Relaxed structures: Fm-3m Co2FeGa(110) on Fd-3m Mg2GeO4(110)

2 cells of Co2FeGa(110) on 1 of Mg2GeO4(110), with [001] along [1-10]; the film is strained by +2.8% and +2.8% in the plane and −3.1% along its normal. The learned potential PET-MAD placed the film on the substrate, for up to three pairs of terminations. DFT then relaxed up to 6 Å on each side of the interface, with the rest of the substrate held and the rest of the film rigid, and the same atoms of each slab alone.

The interface (24 Co, 12 Fe, 12 Ga, 14 Ge, 28 Mg and 56 O atoms), relaxed in r2SCAN+rVV10:
146
Lattice="5.813 0 0 0 8.2208 0 0 0 44.8" pbc="T T F"
O 2.907 1.043 6.53
O 2.904 5.51 6.619
Mg 2.905 7.395 6.557
Ge 2.905 2.056 7.912
Mg 1.589 5.014 7.932
Mg 4.221 5.012 7.931
O 1.411 7.191 7.934
O 4.403 7.188 7.932
O 1.477 3.071 8.015
O 4.332 3.071 8.017
Ge 0 8.011 8.402
Mg 5.812 3.098 9.31
O 5.811 5.191 9.337
O 2.906 0.982 9.445
Mg 2.905 7.173 9.442
O -0.001 1.071 9.521
O 2.906 5.163 9.49
Mg 1.488 1.073 10.912
Mg 4.324 1.074 10.912
O 1.438 3.105 10.905
O 4.374 3.105 10.905
Ge 2.906 4.101 10.896
Ge 5.811 6.112 10.879
O 1.418 7.195 10.854
O 4.393 7.195 10.855
O 0 1.03 12.348
O 2.907 1.026 12.348
Mg 0 3.083 12.35
O 0 5.136 12.353
O 2.907 5.14 12.353
Mg 2.907 7.193 12.35
Ge 0 0 13.803
Ge 2.907 2.055 13.803
O 1.45 3.085 13.803
O 4.362 3.085 13.803
Mg 1.453 5.138 13.803
Mg 4.36 5.138 13.803
O 1.456 7.191 13.803
O 4.357 7.191 13.803
O 0 1.03 15.259
O 2.907 1.026 15.259
Mg 0 3.083 15.257
O 0 5.136 15.254
O 2.907 5.14 15.254
Mg 2.907 7.193 15.257
Mg 1.453 1.028 16.71
Mg 4.36 1.028 16.71
O 1.45 3.081 16.71
O 4.362 3.081 16.71
Ge 2.907 4.11 16.71
Ge 0 6.166 16.71
O 1.456 7.195 16.71
O 4.357 7.195 16.71
O 0 1.03 18.16
O 2.907 1.026 18.16
Mg 0 3.083 18.163
O 0 5.136 18.166
O 2.907 5.14 18.166
Mg 2.907 7.193 18.163
Ge 0 0 19.616
Ge 2.907 2.055 19.616
O 1.45 3.085 19.616
O 4.362 3.085 19.616
Mg 1.453 5.138 19.616
Mg 4.36 5.138 19.616
O 1.456 7.191 19.616
O 4.357 7.191 19.616
O 0 1.03 21.073
O 2.907 1.026 21.073
Mg 0 3.083 21.07
O 0 5.136 21.067
O 2.907 5.14 21.067
Mg 2.907 7.193 21.07
Mg 1.439 1.028 22.538
Mg 4.374 1.028 22.539
O 1.445 3.079 22.547
O 4.368 3.079 22.547
Ge 2.907 4.082 22.485
Ge 0 6.156 22.532
O 1.446 7.188 22.513
O 4.367 7.188 22.513
O 2.906 5.141 23.906
Mg 2.906 7.192 23.928
O 0 1.02 24.028
O 2.906 1.038 23.96
O 0 5.12 23.996
Mg 0 3.034 24.114
Ge 2.906 2.168 25.343
Mg 1.51 5.109 25.335
Mg 4.303 5.109 25.335
O 1.411 7.151 25.396
O 4.402 7.151 25.396
O 1.46 3.136 25.512
O 4.352 3.136 25.512
Ge 0 0.062 25.59
Mg 2.906 7.357 26.637
O 2.907 1.091 26.735
O 2.907 5.332 26.733
Ga 5.811 1.137 28.382
Co 1.468 3.159 28.384
Co 4.34 3.159 28.384
Fe 2.904 1.078 28.619
Ga 5.811 5.138 28.614
Fe 2.903 5.273 28.564
Co 1.288 7.24 28.723
Co 4.52 7.24 28.725
Fe 5.811 3.141 30.444
Co 1.44 1.1 30.472
Co 4.368 1.1 30.471
Ga 2.904 3.148 30.454
Co 1.484 5.196 30.534
Co 4.324 5.196 30.533
Ga 2.904 7.264 30.563
Fe 5.811 7.252 30.642
Fe 2.904 1.1 32.482
Ga 5.811 1.096 32.482
Co 1.444 3.14 32.454
Co 4.364 3.14 32.453
Fe 2.904 5.186 32.514
Ga 5.811 5.193 32.487
Co 1.459 7.256 32.527
Co 4.35 7.256 32.527
Co 1.451 1.089 34.462
Co 4.357 1.089 34.462
Ga 2.904 3.144 34.462
Fe 5.811 3.144 34.462
Co 1.451 5.199 34.462
Co 4.357 5.199 34.462
Ga 2.904 7.255 34.462
Fe 5.811 7.255 34.462
Fe 2.904 1.089 36.398
Ga 5.811 1.089 36.398
Co 1.451 3.144 36.398
Co 4.357 3.144 36.398
Fe 2.904 5.199 36.398
Ga 5.811 5.199 36.398
Co 1.451 7.255 36.398
Co 4.357 7.255 36.398
Co 1.451 1.089 38.335
Co 4.357 1.089 38.335
Ga 2.904 3.144 38.335
Fe 5.811 3.144 38.335
Co 1.451 5.199 38.335
Co 4.357 5.199 38.335
Ga 2.904 7.255 38.335
Fe 5.811 7.255 38.335

The strained slab of Fm-3m Co2FeGa(110) alone (24 Co, 12 Fe and 12 Ga atoms), relaxed in r2SCAN+rVV10:
48
Lattice="5.813 0 0 0 8.2208 0 0 0 23.04" pbc="T T F"
Ga 5.811 1.137 6.543
Ga 5.811 5.247 6.543
Co 1.424 3.192 6.576
Co 4.384 3.192 6.576
Co 1.424 7.302 6.576
Co 4.384 7.302 6.576
Fe 2.904 1.137 6.685
Fe 2.904 5.247 6.685
Co 1.457 1.137 8.536
Co 4.352 1.137 8.536
Fe 5.811 3.192 8.545
Co 1.457 5.247 8.536
Co 4.352 5.247 8.536
Fe 5.811 7.302 8.545
Ga 2.904 3.192 8.556
Ga 2.904 7.302 8.556
Fe 2.904 1.136 10.531
Ga 5.811 1.136 10.518
Co 1.446 3.191 10.513
Co 4.363 3.191 10.513
Fe 2.904 5.247 10.531
Ga 5.811 5.247 10.518
Co 1.446 7.302 10.513
Co 4.363 7.302 10.513
Co 1.451 1.136 12.488
Co 4.357 1.136 12.488
Ga 2.904 3.191 12.488
Fe 5.811 3.191 12.488
Co 1.451 5.246 12.488
Co 4.357 5.246 12.488
Ga 2.904 7.301 12.488
Fe 5.811 7.301 12.488
Fe 2.904 1.136 14.425
Ga 5.811 1.136 14.425
Co 1.451 3.191 14.425
Co 4.357 3.191 14.425
Fe 2.904 5.246 14.425
Ga 5.811 5.246 14.425
Co 1.451 7.301 14.425
Co 4.357 7.301 14.425
Co 1.451 1.136 16.361
Co 4.357 1.136 16.361
Ga 2.904 3.191 16.361
Fe 5.811 3.191 16.361
Co 1.451 5.246 16.361
Co 4.357 5.246 16.361
Ga 2.904 7.301 16.361
Fe 5.811 7.301 16.361

The interface (24 Co, 12 Fe, 12 Ga, 14 Ge, 28 Mg and 56 O atoms), relaxed in r2SCAN+rVV10:
146
Lattice="5.813 0 0 0 8.2208 0 0 0 46.08" pbc="T T F"
O 5.524 0.49 7.025
Mg 3.732 8.115 7.097
O 2.497 1.212 7.357
O 1.515 7.002 8.624
O 4.389 6.987 8.608
Ge 0.138 8.104 8.559
Ge 2.799 2.208 8.698
O 4.234 3.234 8.694
O 1.434 3.309 8.749
Mg 4.329 5.1 9.036
Mg 1.44 5.15 9.093
O 0.042 0.932 10.032
Mg 5.754 2.958 9.982
Mg 2.935 7.283 10.072
O 2.915 1.078 10.151
O 5.776 5.124 10.295
O 2.908 5.2 10.324
Mg 1.46 1.031 11.591
Mg 4.362 1.029 11.596
O 1.438 3.066 11.625
O 4.372 3.061 11.617
O 1.457 7.21 11.618
O 4.354 7.224 11.62
Ge 2.903 4.057 11.685
Ge 5.807 6.214 11.688
O 0 1.03 13.083
O 2.907 1.026 13.083
Mg 0 3.083 13.085
O 0 5.136 13.088
O 2.907 5.14 13.088
Mg 2.907 7.193 13.085
Ge 0 0 14.539
Ge 2.907 2.055 14.539
O 1.45 3.085 14.539
O 4.362 3.085 14.539
Mg 1.453 5.138 14.539
Mg 4.36 5.138 14.539
O 1.456 7.191 14.539
O 4.357 7.191 14.539
O 0 1.03 15.995
O 2.907 1.026 15.995
Mg 0 3.083 15.992
O 0 5.136 15.989
O 2.907 5.14 15.989
Mg 2.907 7.193 15.992
Mg 1.453 1.028 17.445
Mg 4.36 1.028 17.445
O 1.45 3.081 17.445
O 4.362 3.081 17.445
Ge 2.907 4.11 17.445
Ge 0 6.166 17.445
O 1.456 7.195 17.445
O 4.357 7.195 17.445
O 0 1.03 18.896
O 2.907 1.026 18.896
Mg 0 3.083 18.898
O 0 5.136 18.901
O 2.907 5.14 18.901
Mg 2.907 7.193 18.898
Ge 0 0 20.352
Ge 2.907 2.055 20.352
O 1.45 3.085 20.352
O 4.362 3.085 20.352
Mg 1.453 5.138 20.352
Mg 4.36 5.138 20.352
O 1.456 7.191 20.352
O 4.357 7.191 20.352
O 0 1.03 21.808
O 2.907 1.026 21.808
Mg 0 3.083 21.805
O 0 5.136 21.802
O 2.907 5.14 21.802
Mg 2.907 7.193 21.805
Ge 2.907 4.098 23.25
O 1.443 7.194 23.241
O 4.369 7.194 23.243
Mg 1.45 1.035 23.266
Mg 4.364 1.034 23.266
O 1.444 3.087 23.273
O 4.37 3.087 23.274
Ge 0 6.158 23.255
O 2.907 1.03 24.677
O 2.907 5.141 24.704
O 0 5.152 24.73
Mg 2.906 7.172 24.651
O 0.001 1.009 24.79
Mg 0 3.06 24.828
Ge 2.907 2.204 26.044
Mg 1.454 5.109 26.143
Mg 4.358 5.107 26.144
O 1.465 7.121 26.109
O 4.348 7.119 26.107
O 1.467 3.174 26.162
O 4.348 3.172 26.163
Ge -0.001 8.135 26.187
O 2.903 1.198 27.444
Mg 2.909 7.535 27.416
O 5.81 0.379 27.891
Co 1.529 3.657 29.136
Co 4.289 3.66 29.132
Ga 0.005 5.525 29.208
Fe 2.91 1.516 29.337
Ga 0 1.718 29.326
Fe 2.908 5.676 29.429
Co 1.334 7.606 29.427
Co 4.484 7.605 29.426
Co 1.473 1.537 31.23
Co 4.345 1.536 31.232
Fe 0.004 3.615 31.233
Ga 2.91 3.591 31.226
Co 1.434 5.635 31.278
Co 4.385 5.635 31.277
Ga 2.909 7.695 31.3
Fe 0.003 7.704 31.365
Ga 0.004 1.535 33.232
Fe 2.91 1.542 33.25
Co 1.451 3.58 33.213
Co 4.37 3.58 33.213
Fe 2.91 5.634 33.25
Ga 0.003 5.637 33.264
Co 1.465 7.699 33.268
Co 4.354 7.7 33.267
Co 1.457 1.529 35.218
Co 4.363 1.529 35.218
Fe 0.003 3.584 35.218
Ga 2.91 3.584 35.218
Co 1.457 5.64 35.218
Co 4.363 5.64 35.218
Fe 0.003 7.695 35.218
Ga 2.91 7.695 35.218
Ga 0.003 1.529 37.154
Fe 2.91 1.529 37.154
Co 1.457 3.584 37.154
Co 4.363 3.584 37.154
Ga 0.003 5.64 37.154
Fe 2.91 5.64 37.154
Co 1.457 7.695 37.154
Co 4.363 7.695 37.154
Co 1.457 1.529 39.091
Co 4.363 1.529 39.091
Fe 0.003 3.584 39.091
Ga 2.91 3.584 39.091
Co 1.457 5.64 39.091
Co 4.363 5.64 39.091
Fe 0.003 7.695 39.091
Ga 2.91 7.695 39.091

The slab of Fd-3m Mg2GeO4(110) alone (14 Ge, 28 Mg and 56 O atoms), relaxed in r2SCAN+rVV10:
98
Lattice="5.813 0 0 0 8.2208 0 0 0 34.56" pbc="T T F"
O 5.524 0.49 6.859
Mg 3.732 8.115 6.931
O 2.497 1.212 7.191
O 4.389 6.987 8.441
Ge 0.138 8.104 8.393
Ge 2.799 2.208 8.532
O 4.234 3.234 8.527
O 1.515 7.002 8.458
O 1.434 3.309 8.583
Mg 1.44 5.15 8.927
Mg 4.329 5.1 8.869
Mg 5.754 2.958 9.815
O 0.042 0.932 9.866
Mg 2.935 7.283 9.906
O 2.915 1.078 9.985
O 5.776 5.124 10.128
O 2.908 5.2 10.158
Mg 1.46 1.031 11.425
Mg 4.362 1.029 11.43
O 1.438 3.066 11.458
O 4.372 3.061 11.451
Ge 2.903 4.057 11.519
Ge 5.807 6.214 11.522
O 1.457 7.21 11.451
O 4.354 7.224 11.454
O 0 1.03 12.916
O 2.907 1.026 12.916
Mg 0 3.083 12.919
O 0 5.136 12.922
O 2.907 5.14 12.922
Mg 2.907 7.193 12.919
Ge 0 0 14.372
Ge 2.907 2.055 14.372
O 1.45 3.085 14.372
O 4.362 3.085 14.372
Mg 1.453 5.138 14.372
Mg 4.36 5.138 14.372
O 1.456 7.191 14.372
O 4.357 7.191 14.372
O 0 1.03 15.828
O 2.907 1.026 15.828
Mg 0 3.083 15.826
O 0 5.136 15.823
O 2.907 5.14 15.823
Mg 2.907 7.193 15.826
Mg 1.453 1.028 17.279
Mg 4.36 1.028 17.279
O 1.45 3.081 17.279
O 4.362 3.081 17.279
Ge 2.907 4.11 17.279
Ge 0 6.166 17.279
O 1.456 7.195 17.279
O 4.357 7.195 17.279
O 0 1.03 18.729
O 2.907 1.026 18.729
Mg 0 3.083 18.732
O 0 5.136 18.735
O 2.907 5.14 18.735
Mg 2.907 7.193 18.732
Ge 0 0 20.185
Ge 2.907 2.055 20.185
O 1.45 3.085 20.185
O 4.362 3.085 20.185
Mg 1.453 5.138 20.185
Mg 4.36 5.138 20.185
O 1.456 7.191 20.185
O 4.357 7.191 20.185
O 0 1.03 21.641
O 2.907 1.026 21.641
Mg 0 3.083 21.639
O 0 5.136 21.636
O 2.907 5.14 21.636
Mg 2.907 7.193 21.639
Ge 2.912 4.057 23.038
Ge 0.006 6.214 23.036
Mg 1.451 1.028 23.129
Mg 4.352 1.03 23.13
O 1.442 3.062 23.111
O 4.377 3.065 23.105
O 1.46 7.223 23.107
O 4.357 7.21 23.111
O 0.035 5.123 24.433
O 2.908 5.195 24.405
O 2.898 1.075 24.577
O 5.771 0.935 24.694
Mg 0.054 2.959 24.737
Mg 2.881 7.279 24.651
Mg 4.375 5.149 25.643
Mg 1.482 5.098 25.691
Ge 3.011 2.204 26.03
O 1.572 3.229 26.037
O 4.379 3.305 25.98
O 1.421 6.987 26.111
O 4.301 7.002 26.105
Ge 5.672 8.114 26.171
O 3.314 1.21 27.375
Mg 2.086 8.1 27.638
O 0.29 0.491 27.708
